Relaxed structures from a DFT study of these cases:
- a 2-atom Rh cluster on bare TaC(100)
- a single Rh adatom on bare TaC(100)
- a 3-atom Rh cluster on bare TaC(100)
- a 4-atom Rh cluster on bare TaC(100)
- a 5-atom Rh cluster on bare TaC(100)
- a 6-atom Rh cluster on bare TaC(100)

They can include metastable forms and reference structures, such as a clean host or a free molecule. Learned potentials proposed many of the starting structures, and made any amorphous part.

A slab (C52Rh5Ta52), relaxed in PBEsol with the first 52 atoms held:
109
Lattice="11.3545 0 0 0 11.3545 0 0 0 25.2" pbc="T T F"
C 0 0 2
Ta 2.184 0.437 2
C 4.367 0.873 2
Ta 6.551 1.31 2
C 8.734 1.747 2
Ta 10.918 2.184 2
C 1.747 2.62 2
Ta 3.93 3.057 2
C 6.114 3.494 2
Ta 8.298 3.93 2
C 10.481 4.367 2
Ta 1.31 4.804 2
C 3.494 5.24 2
Ta 5.677 5.677 2
C 7.861 6.114 2
Ta 10.044 6.551 2
C 0.873 6.987 2
Ta 3.057 7.424 2
C 5.24 7.861 2
Ta 7.424 8.298 2
C 9.608 8.734 2
Ta 0.437 9.171 2
C 2.62 9.608 2
Ta 4.804 10.044 2
C 6.987 10.481 2
Ta 9.171 10.918 2
Ta 0 0 4.227
C 2.184 0.437 4.227
Ta 4.367 0.873 4.227
C 6.551 1.31 4.227
Ta 8.734 1.747 4.227
C 10.918 2.184 4.227
Ta 1.747 2.62 4.227
C 3.93 3.057 4.227
Ta 6.114 3.494 4.227
C 8.298 3.93 4.227
Ta 10.481 4.367 4.227
C 1.31 4.804 4.227
Ta 3.494 5.24 4.227
C 5.677 5.677 4.227
Ta 7.861 6.114 4.227
C 10.044 6.551 4.227
Ta 0.873 6.987 4.227
C 3.057 7.424 4.227
Ta 5.24 7.861 4.227
C 7.424 8.298 4.227
Ta 9.608 8.734 4.227
C 0.437 9.171 4.227
Ta 2.62 9.608 4.227
C 4.804 10.044 4.227
Ta 6.987 10.481 4.227
C 9.171 10.918 4.227
C 0 -0.001 6.445
Ta 6.561 1.299 6.386
Ta 3.926 3.043 6.39
Ta 8.31 3.925 6.389
Ta 1.3 4.792 6.386
Ta 5.677 5.677 6.373
Ta 10.055 6.56 6.387
Ta 3.045 7.427 6.389
Ta 7.428 8.309 6.389
Ta 4.793 10.054 6.387
Ta 2.177 0.431 6.459
C 4.372 0.874 6.473
C 8.731 1.752 6.484
Ta 10.921 2.175 6.459
C 1.754 2.622 6.484
C 6.117 3.492 6.46
C 10.48 4.371 6.473
C 3.492 5.236 6.46
C 7.862 6.116 6.46
C 0.875 6.981 6.473
C 5.238 7.862 6.46
C 9.601 8.73 6.484
Ta 0.433 9.177 6.459
C 2.623 9.599 6.484
C 6.982 10.479 6.473
Ta 9.178 10.92 6.459
Ta 6.104 3.502 8.52
Ta 3.503 5.25 8.521
Ta 7.852 6.103 8.52
Ta 5.251 7.851 8.521
C 2.218 0.44 8.557
Ta 4.391 0.879 8.568
Ta 8.673 1.79 8.619
C 10.913 2.217 8.557
Ta 1.791 2.681 8.619
Ta 10.474 4.39 8.568
Ta 0.88 6.962 8.568
Ta 9.564 8.672 8.619
C 0.441 9.136 8.557
Ta 2.682 9.562 8.619
Ta 6.963 10.473 8.568
C 9.137 10.912 8.557
Ta 0 11.353 8.604
C 6.545 1.321 8.71
C 3.939 3.066 8.699
C 8.288 3.938 8.699
C 1.322 4.809 8.71
C 5.677 5.676 8.69
C 10.033 6.544 8.711
C 3.067 7.414 8.699
C 7.416 8.287 8.699
C 4.81 10.032 8.71
Rh 1.907 0.389 10.447
Rh 10.967 1.906 10.447
Rh 0.39 9.447 10.447
Rh 9.448 10.966 10.447
Rh 0 -0.001 12.108

A slab (C52Rh6Ta52), relaxed in r2SCAN+rVV10 with the first 52 atoms held:
110
Lattice="11.3545 0 0 0 11.3545 0 0 0 25.2" pbc="T T F"
C 0 0 2
Ta 2.184 0.437 2
C 4.367 0.873 2
Ta 6.551 1.31 2
C 8.734 1.747 2
Ta 10.918 2.184 2
C 1.747 2.62 2
Ta 3.93 3.057 2
C 6.114 3.494 2
Ta 8.298 3.93 2
C 10.481 4.367 2
Ta 1.31 4.804 2
C 3.494 5.24 2
Ta 5.677 5.677 2
C 7.861 6.114 2
Ta 10.044 6.551 2
C 0.873 6.987 2
Ta 3.057 7.424 2
C 5.24 7.861 2
Ta 7.424 8.298 2
C 9.608 8.734 2
Ta 0.437 9.171 2
C 2.62 9.608 2
Ta 4.804 10.044 2
C 6.987 10.481 2
Ta 9.171 10.918 2
Ta 0 0 4.227
C 2.184 0.437 4.227
Ta 4.367 0.873 4.227
C 6.551 1.31 4.227
Ta 8.734 1.747 4.227
C 10.918 2.184 4.227
Ta 1.747 2.62 4.227
C 3.93 3.057 4.227
Ta 6.114 3.494 4.227
C 8.298 3.93 4.227
Ta 10.481 4.367 4.227
C 1.31 4.804 4.227
Ta 3.494 5.24 4.227
C 5.677 5.677 4.227
Ta 7.861 6.114 4.227
C 10.044 6.551 4.227
Ta 0.873 6.987 4.227
C 3.057 7.424 4.227
Ta 5.24 7.861 4.227
C 7.424 8.298 4.227
Ta 9.608 8.734 4.227
C 0.437 9.171 4.227
Ta 2.62 9.608 4.227
C 4.804 10.044 4.227
Ta 6.987 10.481 4.227
C 9.171 10.918 4.227
Ta 2.203 0.447 6.401
Ta 6.532 1.3 6.401
Ta 10.933 2.197 6.391
Ta 8.293 3.936 6.38
Ta 5.684 5.673 6.425
Ta 10.044 6.551 6.402
Ta 3.05 7.427 6.425
Ta 0.442 9.166 6.38
Ta 9.155 10.904 6.391
C 0 0.003 6.474
C 4.367 0.873 6.497
C 8.734 1.743 6.474
C 1.744 2.62 6.498
Ta 3.929 3.062 6.464
C 6.121 3.482 6.497
C 10.48 4.367 6.483
Ta 1.32 4.811 6.464
C 3.495 5.24 6.468
C 7.872 6.109 6.502
C 0.862 6.993 6.502
C 5.239 7.861 6.468
Ta 7.415 8.29 6.463
C 9.61 8.734 6.483
C 2.614 9.619 6.497
Ta 4.805 10.039 6.464
C 6.991 10.481 6.499
Ta 8.753 1.748 8.541
Ta 11.335 11.353 8.541
Ta 4.367 0.873 8.633
Ta 1.697 2.56 8.619
C 3.926 3.034 8.597
Ta 6.179 3.454 8.638
Ta 10.461 4.36 8.575
C 1.286 4.79 8.604
Ta 3.501 5.246 8.647
C 5.687 5.669 8.55
Ta 7.913 6.08 8.646
Ta 0.822 7.021 8.647
C 3.048 7.432 8.55
Ta 5.233 7.855 8.647
C 7.448 8.311 8.604
Ta 9.627 8.741 8.575
Ta 2.555 9.647 8.638
C 4.808 10.067 8.597
Ta 7.037 10.541 8.619
C 2.169 0.437 8.741
C 6.565 1.31 8.741
C 10.91 2.177 8.721
C 8.31 3.919 8.722
C 10.044 6.551 8.733
C 0.424 9.182 8.722
C 9.179 10.924 8.721
Rh 3.999 3.424 10.471
Rh 1.671 5.032 10.476
Rh 5.584 5.714 10.47
Rh 3.151 7.389 10.47
Rh 7.064 8.072 10.476
Rh 4.737 9.679 10.471

A slab (C52Rh6Ta52), relaxed in r2SCAN+rVV10 with the first 52 atoms held:
110
Lattice="11.3545 0 0 0 11.3545 0 0 0 25.2" pbc="T T F"
C 0 0 2
Ta 2.184 0.437 2
C 4.367 0.873 2
Ta 6.551 1.31 2
C 8.734 1.747 2
Ta 10.918 2.184 2
C 1.747 2.62 2
Ta 3.93 3.057 2
C 6.114 3.494 2
Ta 8.298 3.93 2
C 10.481 4.367 2
Ta 1.31 4.804 2
C 3.494 5.24 2
Ta 5.677 5.677 2
C 7.861 6.114 2
Ta 10.044 6.551 2
C 0.873 6.987 2
Ta 3.057 7.424 2
C 5.24 7.861 2
Ta 7.424 8.298 2
C 9.608 8.734 2
Ta 0.437 9.171 2
C 2.62 9.608 2
Ta 4.804 10.044 2
C 6.987 10.481 2
Ta 9.171 10.918 2
Ta 0 0 4.227
C 2.184 0.437 4.227
Ta 4.367 0.873 4.227
C 6.551 1.31 4.227
Ta 8.734 1.747 4.227
C 10.918 2.184 4.227
Ta 1.747 2.62 4.227
C 3.93 3.057 4.227
Ta 6.114 3.494 4.227
C 8.298 3.93 4.227
Ta 10.481 4.367 4.227
C 1.31 4.804 4.227
Ta 3.494 5.24 4.227
C 5.677 5.677 4.227
Ta 7.861 6.114 4.227
C 10.044 6.551 4.227
Ta 0.873 6.987 4.227
C 3.057 7.424 4.227
Ta 5.24 7.861 4.227
C 7.424 8.298 4.227
Ta 9.608 8.734 4.227
C 0.437 9.171 4.227
Ta 2.62 9.608 4.227
C 4.804 10.044 4.227
Ta 6.987 10.481 4.227
C 9.171 10.918 4.227
Ta 3.933 3.034 6.398
Ta 1.303 4.794 6.373
Ta 5.702 5.67 6.389
Ta 10.029 6.537 6.386
Ta 3.06 7.434 6.375
Ta 7.429 8.307 6.387
Ta 0.427 9.186 6.392
Ta 4.802 10.068 6.404
Ta 2.171 0.447 6.48
C 4.364 0.872 6.503
Ta 6.552 1.31 6.478
C 8.733 1.746 6.463
Ta 10.925 2.174 6.484
C 1.752 2.631 6.5
C 6.109 3.498 6.506
Ta 8.304 3.919 6.476
C 10.488 4.371 6.502
C 3.5 5.24 6.475
C 7.861 6.118 6.49
C 0.872 6.989 6.479
C 5.242 7.865 6.478
C 9.607 8.726 6.489
C 2.619 9.605 6.484
C 6.98 10.475 6.507
Ta 9.165 10.928 6.462
C 0 11.343 6.497
Ta 3.494 5.263 8.535
Ta 0.878 6.994 8.538
Ta 5.243 7.848 8.543
C 2.208 0.398 8.626
Ta 4.369 0.86 8.643
C 6.517 1.3 8.577
Ta 8.726 1.743 8.644
C 10.928 2.199 8.575
C 8.292 3.959 8.575
Ta 7.856 6.132 8.592
Ta 9.61 8.703 8.589
Ta 2.646 9.556 8.567
C 9.177 10.879 8.567
Ta 1.769 2.696 8.656
C 3.926 3.075 8.726
Ta 6.056 3.538 8.652
Ta 10.512 4.439 8.656
C 1.321 4.819 8.706
C 5.671 5.68 8.725
C 10.057 6.56 8.729
C 3.059 7.417 8.718
C 7.413 8.287 8.728
C 0.443 9.154 8.708
C 4.804 10.025 8.729
Ta 6.958 10.417 8.659
Ta 0.009 11.27 8.689
Rh 1.762 0.771 10.466
Rh 6.811 1.384 10.473
Rh 10.732 2.15 10.495
Rh 8.445 3.655 10.485
Rh 9.146 11.193 10.479
Rh 8.777 1.762 12.143

A slab (C52Rh6Ta52), relaxed in RPBE with the first 52 atoms held:
110
Lattice="11.3545 0 0 0 11.3545 0 0 0 25.2" pbc="T T F"
C 0 0 2
Ta 2.184 0.437 2
C 4.367 0.873 2
Ta 6.551 1.31 2
C 8.734 1.747 2
Ta 10.918 2.184 2
C 1.747 2.62 2
Ta 3.93 3.057 2
C 6.114 3.494 2
Ta 8.298 3.93 2
C 10.481 4.367 2
Ta 1.31 4.804 2
C 3.494 5.24 2
Ta 5.677 5.677 2
C 7.861 6.114 2
Ta 10.044 6.551 2
C 0.873 6.987 2
Ta 3.057 7.424 2
C 5.24 7.861 2
Ta 7.424 8.298 2
C 9.608 8.734 2
Ta 0.437 9.171 2
C 2.62 9.608 2
Ta 4.804 10.044 2
C 6.987 10.481 2
Ta 9.171 10.918 2
Ta 0 0 4.227
C 2.184 0.437 4.227
Ta 4.367 0.873 4.227
C 6.551 1.31 4.227
Ta 8.734 1.747 4.227
C 10.918 2.184 4.227
Ta 1.747 2.62 4.227
C 3.93 3.057 4.227
Ta 6.114 3.494 4.227
C 8.298 3.93 4.227
Ta 10.481 4.367 4.227
C 1.31 4.804 4.227
Ta 3.494 5.24 4.227
C 5.677 5.677 4.227
Ta 7.861 6.114 4.227
C 10.044 6.551 4.227
Ta 0.873 6.987 4.227
C 3.057 7.424 4.227
Ta 5.24 7.861 4.227
C 7.424 8.298 4.227
Ta 9.608 8.734 4.227
C 0.437 9.171 4.227
Ta 2.62 9.608 4.227
C 4.804 10.044 4.227
Ta 6.987 10.481 4.227
C 9.171 10.918 4.227
Ta 2.201 0.446 6.433
Ta 6.533 1.301 6.432
Ta 10.931 2.194 6.42
Ta 8.294 3.934 6.415
Ta 10.043 6.55 6.438
Ta 0.441 9.168 6.416
Ta 9.158 10.907 6.42
C 11.353 0.004 6.499
C 4.367 0.873 6.524
C 8.735 1.743 6.499
C 1.746 2.619 6.528
Ta 3.929 3.065 6.491
C 6.12 3.485 6.523
C 10.48 4.366 6.51
Ta 1.319 4.809 6.491
C 3.494 5.241 6.507
Ta 5.682 5.677 6.454
C 7.869 6.109 6.526
C 0.864 6.992 6.526
Ta 3.052 7.424 6.454
C 5.24 7.861 6.508
Ta 7.415 8.293 6.491
C 9.609 8.735 6.51
C 2.614 9.616 6.523
Ta 4.806 10.036 6.492
C 6.988 10.482 6.528
Ta 11.339 0.001 8.593
Ta 8.75 1.746 8.593
Ta 10.459 4.359 8.63
C 5.688 5.667 8.623
C 3.045 7.434 8.623
Ta 9.63 8.742 8.63
Ta 4.367 0.874 8.69
Ta 1.699 2.563 8.681
C 3.93 3.039 8.657
Ta 6.179 3.456 8.682
C 1.29 4.795 8.657
Ta 3.498 5.246 8.719
Ta 7.915 6.078 8.691
Ta 0.819 7.024 8.69
Ta 5.237 7.855 8.719
C 7.444 8.306 8.658
Ta 2.555 9.646 8.681
C 4.804 10.062 8.658
Ta 7.035 10.538 8.681
C 2.168 0.439 8.81
C 6.566 1.308 8.81
C 10.909 2.177 8.79
C 8.312 3.917 8.792
C 10.044 6.551 8.804
C 0.422 9.184 8.792
C 9.179 10.924 8.79
Rh 3.969 3.366 10.567
Rh 1.594 4.972 10.568
Rh 5.596 5.721 10.571
Rh 3.14 7.377 10.572
Rh 7.137 8.132 10.568
Rh 4.764 9.734 10.568

A slab (C52Rh6Ta52), relaxed in PBEsol with the first 52 atoms held:
110
Lattice="11.3545 0 0 0 11.3545 0 0 0 25.2" pbc="T T F"
C 0 0 2
Ta 2.184 0.437 2
C 4.367 0.873 2
Ta 6.551 1.31 2
C 8.734 1.747 2
Ta 10.918 2.184 2
C 1.747 2.62 2
Ta 3.93 3.057 2
C 6.114 3.494 2
Ta 8.298 3.93 2
C 10.481 4.367 2
Ta 1.31 4.804 2
C 3.494 5.24 2
Ta 5.677 5.677 2
C 7.861 6.114 2
Ta 10.044 6.551 2
C 0.873 6.987 2
Ta 3.057 7.424 2
C 5.24 7.861 2
Ta 7.424 8.298 2
C 9.608 8.734 2
Ta 0.437 9.171 2
C 2.62 9.608 2
Ta 4.804 10.044 2
C 6.987 10.481 2
Ta 9.171 10.918 2
Ta 0 0 4.227
C 2.184 0.437 4.227
Ta 4.367 0.873 4.227
C 6.551 1.31 4.227
Ta 8.734 1.747 4.227
C 10.918 2.184 4.227
Ta 1.747 2.62 4.227
C 3.93 3.057 4.227
Ta 6.114 3.494 4.227
C 8.298 3.93 4.227
Ta 10.481 4.367 4.227
C 1.31 4.804 4.227
Ta 3.494 5.24 4.227
C 5.677 5.677 4.227
Ta 7.861 6.114 4.227
C 10.044 6.551 4.227
Ta 0.873 6.987 4.227
C 3.057 7.424 4.227
Ta 5.24 7.861 4.227
C 7.424 8.298 4.227
Ta 9.608 8.734 4.227
C 0.437 9.171 4.227
Ta 2.62 9.608 4.227
C 4.804 10.044 4.227
Ta 6.987 10.481 4.227
C 9.171 10.918 4.227
Ta 2.2 0.447 6.397
Ta 6.534 1.299 6.396
Ta 10.931 2.195 6.386
Ta 3.929 3.06 6.447
Ta 8.294 3.934 6.379
Ta 1.319 4.81 6.446
C 3.496 5.24 6.447
Ta 5.686 5.673 6.409
Ta 10.044 6.55 6.397
Ta 3.048 7.428 6.409
C 5.238 7.861 6.447
Ta 7.416 8.291 6.446
Ta 0.44 9.167 6.379
Ta 4.806 10.041 6.447
Ta 9.158 10.906 6.386
C 0 0.004 6.456
C 4.367 0.873 6.48
C 8.734 1.743 6.456
C 1.745 2.622 6.48
C 6.12 3.482 6.477
C 10.48 4.367 6.465
C 7.872 6.11 6.48
C 0.863 6.992 6.48
C 9.609 8.734 6.465
C 2.615 9.618 6.477
C 6.99 10.479 6.48
Ta 8.751 1.748 8.52
C 5.694 5.664 8.538
C 3.04 7.437 8.538
Ta 11.337 11.353 8.52
Ta 4.367 0.873 8.604
Ta 1.699 2.562 8.591
C 3.93 3.034 8.589
Ta 6.178 3.454 8.601
Ta 10.46 4.361 8.551
C 1.284 4.794 8.597
Ta 3.502 5.25 8.606
Ta 7.913 6.078 8.608
Ta 0.821 7.023 8.608
Ta 5.232 7.851 8.605
C 7.45 8.307 8.597
Ta 9.628 8.74 8.551
Ta 2.556 9.647 8.601
C 4.804 10.067 8.589
Ta 7.035 10.539 8.591
C 2.169 0.439 8.722
C 6.565 1.308 8.722
C 10.91 2.178 8.7
C 8.31 3.917 8.704
C 10.044 6.551 8.714
C 0.424 9.184 8.704
C 9.179 10.923 8.7
Rh 3.981 3.453 10.446
Rh 5.549 5.741 10.441
Rh 3.185 7.36 10.441
Rh 4.753 9.648 10.447
Rh 1.698 5.022 10.452
Rh 7.037 8.079 10.452

A slab (C52Rh6Ta52), relaxed in RPBE with the first 52 atoms held:
110
Lattice="11.3545 0 0 0 11.3545 0 0 0 25.2" pbc="T T F"
C 0 0 2
Ta 2.184 0.437 2
C 4.367 0.873 2
Ta 6.551 1.31 2
C 8.734 1.747 2
Ta 10.918 2.184 2
C 1.747 2.62 2
Ta 3.93 3.057 2
C 6.114 3.494 2
Ta 8.298 3.93 2
C 10.481 4.367 2
Ta 1.31 4.804 2
C 3.494 5.24 2
Ta 5.677 5.677 2
C 7.861 6.114 2
Ta 10.044 6.551 2
C 0.873 6.987 2
Ta 3.057 7.424 2
C 5.24 7.861 2
Ta 7.424 8.298 2
C 9.608 8.734 2
Ta 0.437 9.171 2
C 2.62 9.608 2
Ta 4.804 10.044 2
C 6.987 10.481 2
Ta 9.171 10.918 2
Ta 0 0 4.227
C 2.184 0.437 4.227
Ta 4.367 0.873 4.227
C 6.551 1.31 4.227
Ta 8.734 1.747 4.227
C 10.918 2.184 4.227
Ta 1.747 2.62 4.227
C 3.93 3.057 4.227
Ta 6.114 3.494 4.227
C 8.298 3.93 4.227
Ta 10.481 4.367 4.227
C 1.31 4.804 4.227
Ta 3.494 5.24 4.227
C 5.677 5.677 4.227
Ta 7.861 6.114 4.227
C 10.044 6.551 4.227
Ta 0.873 6.987 4.227
C 3.057 7.424 4.227
Ta 5.24 7.861 4.227
C 7.424 8.298 4.227
Ta 9.608 8.734 4.227
C 0.437 9.171 4.227
Ta 2.62 9.608 4.227
C 4.804 10.044 4.227
Ta 6.987 10.481 4.227
C 9.171 10.918 4.227
Ta 3.934 3.038 6.429
Ta 1.305 4.797 6.405
Ta 5.697 5.672 6.422
Ta 10.032 6.539 6.419
Ta 3.06 7.432 6.408
Ta 7.427 8.306 6.42
Ta 0.43 9.184 6.425
Ta 4.801 10.064 6.437
Ta 2.171 0.444 6.5
C 4.364 0.873 6.529
Ta 6.552 1.31 6.506
C 8.734 1.747 6.498
Ta 10.923 2.173 6.506
C 1.752 2.629 6.531
C 6.11 3.498 6.534
Ta 8.303 3.921 6.503
C 10.487 4.37 6.53
C 3.499 5.242 6.5
C 7.862 6.118 6.517
C 0.873 6.989 6.503
C 5.241 7.864 6.502
C 9.607 8.727 6.517
C 2.619 9.605 6.511
C 6.981 10.476 6.534
Ta 9.166 10.928 6.491
C -0.001 11.345 6.528
C 6.52 1.302 8.645
C 10.932 2.195 8.639
C 8.295 3.957 8.642
Ta 3.495 5.261 8.588
Ta 7.856 6.135 8.645
Ta 0.879 6.993 8.59
Ta 5.241 7.85 8.596
Ta 9.611 8.703 8.643
Ta 2.642 9.556 8.624
C 9.175 10.883 8.636
C 2.201 0.407 8.677
Ta 4.367 0.864 8.701
Ta 8.729 1.745 8.707
Ta 1.77 2.687 8.707
Ta 6.06 3.54 8.702
Ta 10.516 4.435 8.702
Ta 6.955 10.418 8.707
Ta 0.011 11.279 8.747
C 3.929 3.075 8.795
C 1.323 4.819 8.774
C 5.671 5.684 8.794
C 10.056 6.56 8.799
C 3.059 7.417 8.788
C 7.414 8.287 8.797
C 0.443 9.151 8.776
C 4.8 10.026 8.799
Rh 1.848 0.701 10.566
Rh 6.796 1.371 10.575
Rh 10.752 2.135 10.59
Rh 8.434 3.676 10.584
Rh 9.149 11.158 10.581
Rh 8.783 1.755 12.293

A slab (C52Rh6Ta52), relaxed in PBEsol with the first 52 atoms held:
110
Lattice="11.3545 0 0 0 11.3545 0 0 0 25.2" pbc="T T F"
C 0 0 2
Ta 2.184 0.437 2
C 4.367 0.873 2
Ta 6.551 1.31 2
C 8.734 1.747 2
Ta 10.918 2.184 2
C 1.747 2.62 2
Ta 3.93 3.057 2
C 6.114 3.494 2
Ta 8.298 3.93 2
C 10.481 4.367 2
Ta 1.31 4.804 2
C 3.494 5.24 2
Ta 5.677 5.677 2
C 7.861 6.114 2
Ta 10.044 6.551 2
C 0.873 6.987 2
Ta 3.057 7.424 2
C 5.24 7.861 2
Ta 7.424 8.298 2
C 9.608 8.734 2
Ta 0.437 9.171 2
C 2.62 9.608 2
Ta 4.804 10.044 2
C 6.987 10.481 2
Ta 9.171 10.918 2
Ta 0 0 4.227
C 2.184 0.437 4.227
Ta 4.367 0.873 4.227
C 6.551 1.31 4.227
Ta 8.734 1.747 4.227
C 10.918 2.184 4.227
Ta 1.747 2.62 4.227
C 3.93 3.057 4.227
Ta 6.114 3.494 4.227
C 8.298 3.93 4.227
Ta 10.481 4.367 4.227
C 1.31 4.804 4.227
Ta 3.494 5.24 4.227
C 5.677 5.677 4.227
Ta 7.861 6.114 4.227
C 10.044 6.551 4.227
Ta 0.873 6.987 4.227
C 3.057 7.424 4.227
Ta 5.24 7.861 4.227
C 7.424 8.298 4.227
Ta 9.608 8.734 4.227
C 0.437 9.171 4.227
Ta 2.62 9.608 4.227
C 4.804 10.044 4.227
Ta 6.987 10.481 4.227
C 9.171 10.918 4.227
C 8.733 1.746 6.444
Ta 3.933 3.038 6.392
Ta 1.306 4.798 6.37
Ta 5.699 5.673 6.385
Ta 10.031 6.539 6.382
Ta 3.06 7.432 6.372
Ta 7.427 8.305 6.383
Ta 0.429 9.182 6.387
Ta 4.801 10.064 6.398
Ta 9.165 10.927 6.443
Ta 2.172 0.445 6.46
C 4.364 0.873 6.484
Ta 6.551 1.31 6.458
Ta 10.925 2.173 6.462
C 1.752 2.63 6.482
C 6.11 3.498 6.486
Ta 8.303 3.921 6.456
C 10.488 4.37 6.481
C 3.501 5.241 6.456
C 7.862 6.117 6.471
C 0.872 6.989 6.458
C 5.241 7.865 6.458
C 9.606 8.726 6.47
C 2.618 9.605 6.466
C 6.98 10.476 6.485
C 0 11.343 6.477
Ta 3.495 5.261 8.513
Ta 0.878 6.992 8.515
Ta 5.242 7.849 8.521
Ta 2.643 9.557 8.544
C 2.207 0.399 8.611
Ta 4.369 0.863 8.612
C 6.517 1.301 8.565
Ta 8.728 1.743 8.608
C 10.929 2.201 8.562
Ta 1.77 2.694 8.623
Ta 6.06 3.538 8.616
C 8.294 3.96 8.563
Ta 10.514 4.438 8.615
Ta 7.856 6.133 8.565
Ta 9.61 8.703 8.562
Ta 6.955 10.418 8.62
C 9.174 10.876 8.554
C 3.928 3.075 8.708
C 1.322 4.819 8.686
C 5.673 5.682 8.703
C 10.056 6.56 8.708
C 3.059 7.417 8.696
C 7.413 8.287 8.707
C 0.442 9.152 8.688
C 4.801 10.026 8.709
Ta 0.006 11.271 8.651
Rh 1.753 0.767 10.434
Rh 6.835 1.381 10.45
Rh 10.73 2.119 10.472
Rh 8.453 3.64 10.46
Rh 9.15 11.202 10.454
Rh 8.783 1.757 12.107
